Relaxed structures from a DFT study of an N vacancy near the interface of SiO2 on Si3N4

They can include metastable forms and reference structures, such as a clean host or a free molecule. Learned potentials proposed many of the starting structures, and made any amorphous part.

A periodic cell (H22N161O150Si194, net moment 1 μB), relaxed in HSE06:
527
Lattice="11.3 11.3 0 -11.3 11.3 0 0.0291 0.0511 25.4063" pbc="T T T"
O -4.991 10.143 0.129
O 6.311 10.15 0.142
Si -4.428 8.623 0.239
Si 6.87 8.628 0.246
Si -8.078 9.731 0.298
Si 3.221 9.737 0.312
O -0.797 10.587 0.325
O 10.493 10.59 0.338
N 1.803 17.779 0.35
O -2.294 5.912 0.364
N 1.798 6.481 0.353
N -0.576 7.872 0.439
O -2.278 17.199 0.364
N -0.573 19.174 0.44
Si -1.661 2.26 0.708
Si -1.649 13.561 0.694
O 4.998 5.93 0.798
N -7.102 8.371 0.808
N 4.2 8.377 0.815
O 5.002 17.222 0.792
N 1.684 9.273 0.884
N 1.683 20.574 0.874
O -0.213 2.96 0.957
O -0.203 14.26 0.953
Si 1.157 2.036 1.071
N -7.513 11.149 1.073
N 3.786 11.152 1.092
Si 1.165 13.332 1.064
Si -5.167 16.111 1.088
Si 6.135 16.101 1.085
N -2.996 3.102 1.3
Si 3.487 3.843 1.328
Si -5.781 10.916 1.271
Si 5.518 10.916 1.287
N -2.985 14.404 1.286
Si 3.489 15.14 1.329
Si -1.286 6.62 1.412
Si -1.28 17.921 1.412
N -5.018 12.344 1.603
N 6.276 12.343 1.627
O -8.737 13.854 1.682
O 2.567 13.85 1.681
N -6.202 14.823 1.721
N 5.097 14.818 1.727
N -4.667 7.967 1.827
N 6.633 7.968 1.832
N -2.021 12.181 1.825
N 9.273 12.183 1.848
Si -0.668 11.133 1.881
Si 10.627 11.135 1.894
N -0.091 5.515 2.008
Si 1.528 6.143 1.974
N -0.082 16.82 2.006
Si 1.538 17.444 1.972
Si -3.512 12.904 2.065
Si 7.781 12.905 2.087
N 0.68 0.894 2.224
N 0.692 12.186 2.213
N 2.722 4.975 2.336
N 2.726 16.271 2.341
N -4.184 5.288 2.431
Si -6.261 8.424 2.37
Si 5.041 8.425 2.378
N -4.177 16.591 2.432
Si 1.313 9.199 2.58
Si 1.316 20.503 2.571
Si -5.768 13.462 2.706
Si 5.525 13.463 2.728
Si -3.26 3.901 2.81
N -6.087 10.065 2.788
N 5.215 10.064 2.803
Si -3.251 15.2 2.795
N -2.145 7.107 2.9
N -0.308 9.78 2.855
Si -7.536 11.028 2.866
Si 3.766 11.028 2.887
N -2.138 18.42 2.898
H -1.014 20.359 2.943
N -0.304 21.08 2.865
Si -3.901 6.927 2.952
H -1.018 9.063 2.95
Si -3.892 18.232 2.956
N 1.479 7.549 3.087
N 1.49 18.854 3.076
N -4.213 13.851 3.399
N 7.079 13.854 3.419
Si -0.314 4.617 3.458
H 3.634 6.897 3.481
N -8.907 10.196 3.503
N 2.397 10.186 3.513
Si -0.306 15.928 3.456
H 3.631 18.201 3.472
N -6.982 12.571 3.605
N 4.314 12.573 3.639
N 0.885 3.428 3.739
N -1.802 3.844 3.741
N -6.887 7.498 3.688
N 4.415 7.497 3.693
N 0.886 14.727 3.742
N -1.797 15.162 3.73
Si 0.714 1.7 3.836
Si 2.387 4.243 3.841
Si 0.721 12.994 3.826
Si 2.389 15.543 3.851
H -1.568 1.852 4.118
H -1.559 13.172 4.11
N -0.819 12.574 4.441
N -0.818 1.288 4.484
Si -1.644 6.7 4.531
Si -1.628 18.036 4.535
N -0.134 5.989 4.646
N -4.468 7.378 4.579
N 6.842 7.395 4.581
N -0.126 17.308 4.641
N 2.419 5.663 4.732
Si 1.349 6.913 4.731
N 2.422 16.971 4.729
Si 1.357 18.228 4.721
N 1.969 12.438 4.903
N -9.32 12.452 4.889
N 3.456 3.53 4.967
N 3.433 14.827 5.003
N -2.869 5.54 5.106
Si -9.389 10.731 5.092
Si 1.911 10.711 5.101
Si -7.755 13.169 5.071
Si 3.529 13.163 5.112
N -2.843 16.875 5.113
Si -6.051 7.214 5.159
Si 5.26 7.218 5.159
H -3.841 13.76 5.168
H 7.414 13.751 5.207
Si -2.249 15.337 5.445
Si -2.272 4.009 5.458
N 0.348 10.396 5.671
N 0.361 21.742 5.709
N -2.027 7.75 5.847
Si -0.99 11.59 5.766
Si 10.309 11.623 5.826
Si 3.333 4.983 5.945
Si -3.514 6.835 5.92
N -3.195 14.009 5.926
Si -3.494 18.168 5.923
N -2.013 19.099 5.853
N 4.885 5.673 6.005
N 8.057 14.003 5.967
Si 3.307 16.295 5.965
N 4.864 16.976 6.026
N 1.875 7.674 6.224
N 3.078 10.127 6.246
N -8.215 10.155 6.231
N -2.34 10.645 6.25
H -5.69 10.696 6.161
N 1.872 19.007 6.205
N 8.942 10.698 6.31
H -0.455 4.988 6.369
H 5.555 10.673 6.431
H -0.445 16.321 6.374
N -6.222 8.292 6.547
N 5.081 8.277 6.561
N -7.069 12.826 6.622
N -1.111 15.61 6.648
N -1.132 4.291 6.656
N 4.17 12.828 6.693
Si -7.932 8.536 6.793
Si 3.369 8.507 6.807
Si -6.913 11.116 6.839
Si -1.982 9.055 6.885
Si -1.971 20.4 6.915
Si 4.279 11.124 6.977
N -0.56 12.135 7.308
N -0.539 0.851 7.368
N 2.326 5.128 7.373
N -4.299 6.55 7.395
Si 0.364 10.622 7.38
N 2.274 16.477 7.373
Si -5.482 16.565 7.405
Si 5.788 16.572 7.436
N -4.279 17.856 7.392
Si 0.417 21.975 7.416
Si -3.799 13.779 7.506
Si 7.454 13.785 7.555
N -5.209 14.838 7.58
Si 1.862 6.753 7.743
N -3.584 9.15 7.727
Si -3.267 10.879 7.716
N 6.049 14.84 7.653
Si 1.84 18.108 7.736
Si -4.961 8.138 7.847
N 7.716 9.159 7.757
Si 7.989 10.897 7.777
N -4.447 12.143 7.824
Si 6.345 8.132 7.857
N -0.525 9.258 7.944
N 6.79 12.164 7.933
Si -6.59 13.834 8.022
N -0.494 20.617 7.965
N 1.631 11.495 8.15
Si 4.662 13.847 8.095
Si -1.051 3.787 8.248
N -9.632 11.575 8.231
Si -1.039 15.097 8.238
N 0.581 3.158 8.28
N 3.193 7.655 8.328
N 0.586 14.45 8.275
N 3.184 18.996 8.312
Si 0.533 12.784 8.409
Si 0.513 1.508 8.496
N -2.392 2.72 8.515
N -6.947 10.791 8.55
N -2.363 14.013 8.492
Si 1.984 4.015 8.623
Si 1.947 15.373 8.631
N 4.207 10.833 8.702
N 4.934 5.501 8.834
N 0.611 6.916 8.931
N -8.032 14.284 8.855
N 3.252 14.393 8.887
N 4.903 16.844 8.855
N 0.607 18.295 8.946
Si -5.552 11.653 9.141
N -2.407 11.161 9.175
N 8.866 11.177 9.229
Si 5.645 11.668 9.241
Si 0.256 8.567 9.288
Si 0.31 19.956 9.307
Si -6.995 7.025 9.436
Si 4.324 6.97 9.436
Si -8.519 10.981 9.384
Si 2.589 10.953 9.44
N -5.669 8.145 9.459
N 5.631 8.117 9.466
N -1.074 4.848 9.588
Si -1.886 12.761 9.575
Si 9.351 12.791 9.631
N -6.08 13.163 9.601
H -5.98 16.241 9.584
N -1.07 16.179 9.566
H 5.268 16.282 9.614
N 5.07 13.155 9.715
N 1.696 9.523 9.864
N -9.495 9.587 9.861
N -0.268 1.331 10.047
N -0.209 12.561 9.967
H -1.968 16.293 10.011
N 1.734 4.792 10.144
H -1.931 4.878 10.116
Si 0.273 5.704 10.191
N 1.688 16.153 10.154
Si 0.241 17.081 10.184
N 6.434 10.634 10.301
N -4.812 10.652 10.271
Si -7.63 13.44 10.344
Si 3.539 13.599 10.422
Si -3.23 11.168 10.666
Si 8.003 11.185 10.697
N 2.401 12.277 10.677
Si -5.417 9.15 10.828
Si 5.844 9.12 10.842
N -0.39 8.63 10.875
H -2.457 18.482 10.936
N -0.34 20.091 10.889
N 3.883 6.429 11.021
H -2.496 6.989 11.037
N -2.852 12.866 10.97
N 8.329 12.896 10.993
N 3.847 17.817 11.024
Si 2.954 4.937 11.325
Si 2.899 16.353 11.343
Si 0.645 12.133 11.368
Si 1.221 20.639 11.449
Si 1.171 9.17 11.458
Si 0.404 1.089 11.594
N -7.602 14.666 11.663
N 3.614 14.796 11.711
Si -1.306 18.943 11.727
N -0.119 6.202 11.827
Si -1.317 7.487 11.758
N -0.136 17.637 11.802
O -4.241 8.744 11.905
O 7.016 8.741 11.933
N 4.441 9.125 11.901
N -6.813 9.198 11.898
N -2.584 10.748 12.225
N -10.328 10.826 12.234
Si 3.756 7.577 12.298
Si -7.539 7.671 12.301
N 0.919 10.637 12.263
N 8.606 10.8 12.277
N 2.035 7.961 12.388
N 2.05 19.404 12.397
Si -2.212 12.46 12.48
Si 8.867 12.521 12.556
N -0.51 12.872 12.59
N -0.792 1.662 12.746
O 2.255 5.354 12.748
O 2.204 16.785 12.762
Si 1.167 6.549 12.918
O -5.735 15.996 12.931
Si 1.143 18.004 12.902
Si -3.853 9.928 12.991
Si 7.363 9.937 13.02
N 5.999 11.038 13.047
N -5.193 11.064 13.023
O 5.567 16.011 12.954
Si -6.798 14.775 13.244
N -1.69 8.123 13.304
Si 4.549 10.183 13.314
Si -6.681 10.265 13.303
Si 4.448 14.846 13.265
N -1.733 19.516 13.287
H -1.112 8.929 13.513
O 3.208 11.062 13.525
O -8.022 11.169 13.502
H -1.173 20.325 13.532
O -5.887 13.521 13.636
O 5.225 13.492 13.612
N 4.641 7.008 13.74
N -6.651 7.066 13.734
O -3.246 12.938 13.66
O 7.837 12.991 13.723
Si 1.649 10.697 13.797
Si -9.602 10.853 13.778
Si -5.316 5.955 13.906
O -3.861 6.728 13.866
Si -5.304 17.224 13.897
O -3.863 18.032 13.86
Si -4.768 12.434 13.96
Si 6.34 12.421 13.993
Si 0.104 13.157 14.135
Si -0.008 1.956 14.207
O 1.066 3.155 14.244
O 1.167 14.36 14.197
O 0.834 6.814 14.497
Si -2.896 7.907 14.498
O 0.796 18.278 14.472
Si -2.924 19.235 14.489
O 3.537 3.682 14.581
N -3.729 9.414 14.635
O 0.896 11.832 14.628
O -10.431 11.947 14.594
O 3.54 15.091 14.629
O 1.445 9.369 14.662
N 7.505 9.421 14.659
O 1.487 20.827 14.657
N 4.79 9.494 14.899
N -6.45 9.562 14.881
Si -6.801 7.936 15.22
Si 4.486 7.863 15.23
O -1.061 13.443 15.195
O -1.116 2.223 15.319
O -5.095 16.436 15.308
O 6.172 16.474 15.323
Si 2.186 3.294 15.423
Si 1.5 7.966 15.445
Si 2.205 14.595 15.43
Si 1.502 19.408 15.416
O -4.867 11.811 15.467
O 6.263 11.792 15.498
Si 6.211 10.148 15.647
Si -5.004 10.177 15.621
O 3.019 7.571 15.811
O 3.014 18.988 15.778
O -2.199 7.712 15.941
O -2.206 19.047 15.922
O -8.925 13.176 16.244
O -5.716 7.403 16.328
O 5.606 7.365 16.316
O 2.392 13.176 16.25
O 1.508 4.359 16.498
O 1.489 15.666 16.459
Si -5.012 5.977 16.715
Si -4.976 17.248 16.698
Si -1.078 13.283 16.794
O -0.813 17.11 16.835
O 0.798 19.59 16.85
Si -1.077 1.989 16.903
O -0.852 5.738 16.858
O 0.813 8.2 16.881
Si -2.035 6.766 17.239
O -5.147 9.954 17.234
O -2.564 12.834 17.164
O 8.735 12.825 17.233
Si -2.021 18.105 17.219
O 0.072 0.943 17.305
O -3.527 6.113 17.35
O 6.104 9.929 17.262
O 0.066 12.265 17.279
O -3.491 17.405 17.325
Si 0.195 4.655 17.45
Si -9.621 12.199 17.389
Si 1.67 12.184 17.371
Si 0.175 15.967 17.401
O -9.332 10.582 17.497
O 1.942 10.559 17.468
O -0.761 14.671 17.515
O -0.7 3.338 17.671
O -5.83 16.402 17.731
O 5.43 16.417 17.737
Si 1.207 9.229 18.087
Si 1.204 20.562 18.094
O -6.609 14.08 18.389
O 4.652 14.08 18.378
O -1.664 7.502 18.649
Si 5.803 10.745 18.636
Si -5.467 10.758 18.612
Si -3.331 13.075 18.552
Si 7.929 13.076 18.593
O -4.021 14.539 18.601
O 7.236 14.538 18.602
O -1.67 18.842 18.633
O -0.219 9.675 18.719
O -4.467 11.988 18.711
O 6.802 11.978 18.729
O 2.244 12.848 18.736
O -9.03 12.875 18.738
Si -5.495 15.201 18.739
Si 5.764 15.204 18.733
O -0.215 21.007 18.742
O 4.353 11.443 18.78
O -6.92 11.453 18.764
O 0.595 5.144 18.922
O 0.56 16.378 18.899
Si -7.468 12.933 19.141
Si 3.805 12.927 19.139
O 2.086 8.392 19.193
O 2.074 19.689 19.176
Si -1.334 8.831 19.538
Si -1.342 20.16 19.542
O -2.254 12.786 19.712
O -2.745 9.569 19.773
O 8.545 9.596 19.783
O 8.999 12.807 19.76
O -5.269 9.824 19.927
O 6.017 9.823 19.957
O 3.839 6.572 20.217
O -5.558 15.932 20.17
O 5.712 15.924 20.169
O 3.821 17.868 20.21
Si 0.74 4.981 20.519
Si 2.505 7.475 20.485
Si 0.721 16.264 20.497
Si 2.485 18.769 20.467
O 1.839 3.813 20.729
O -7.381 13.402 20.683
O 3.905 13.404 20.677
O 1.828 15.108 20.723
Si -3.936 9.832 20.853
Si 7.357 9.841 20.873
O 1.297 17.736 20.911
O 1.324 6.444 20.956
O -0.703 8.738 21.044
Si 4.84 5.614 21.081
Si 4.822 16.916 21.08
O -0.718 20.048 21.05
Si -2.337 12.277 21.244
O -0.645 4.544 21.301
Si 8.944 12.287 21.286
O -0.658 15.839 21.29
Si 3.132 3.242 21.512
O -3.641 11.313 21.494
O 7.644 11.317 21.531
Si 3.12 14.543 21.509
O -1.069 11.349 21.609
O 10.217 11.358 21.629
O 2.879 8.467 21.721
O 2.854 19.756 21.708
O 3.996 4.539 21.957
O -5.516 6.529 21.976
O 5.796 6.526 21.985
O -4.037 8.699 22.006
O 7.271 8.7 22.017
O -2.34 13.693 22.036
O 3.977 15.844 21.96
Si -0.468 9.945 22.132
O 8.957 13.702 22.077
Si -0.477 21.252 22.141
O 1.108 10.256 22.364
O 1.101 21.558 22.365
Si -1.256 3.55 22.473
Si -1.267 14.843 22.459
O -8.638 13.766 22.823
O 2.652 13.763 22.817
Si -4.495 7.393 22.871
Si 6.811 7.395 22.882
O -0.01 2.684 23.004
Si -9.125 9.204 22.959
Si 2.185 9.212 22.967
O -0.019 13.985 23.001
O -3.217 6.475 23.273
O -3.208 17.783 23.286
O -1.17 9.451 23.497
O -1.171 20.756 23.508
Si 1.409 2.946 23.689
O -1.96 4.334 23.704
Si 1.401 14.243 23.685
O -1.982 15.62 23.69
O 1.451 4.624 23.757
O 1.278 8.152 23.8
O 1.449 15.921 23.757
O 1.271 19.444 23.794
O 3.675 6.551 24.016
O 3.677 17.844 24.011
O -8.087 9.824 24.053
O 3.213 9.837 24.066
Si -2.966 5.365 24.44
N -5.186 7.78 24.391
N 6.113 7.787 24.397
Si -2.964 16.662 24.442
Si 2.539 5.511 24.588
Si 2.54 16.806 24.586
H -1.733 13.127 24.729
H 9.551 13.122 24.744
O 1.5 1.895 24.919
O 1.501 13.19 24.911
O -4.373 4.764 25.023
O -4.376 16.074 25.027
Si -6.593 7.164 25.136
Si 4.706 7.171 25.141
Si -1.338 9.267 25.088
Si -1.341 20.57 25.098
O 3.355 4.244 25.187
O 3.354 15.54 25.188
Si 1.079 7.998 25.391
O -2.855 8.883 25.355
O 8.444 8.88 25.363
Si 1.079 19.295 25.386
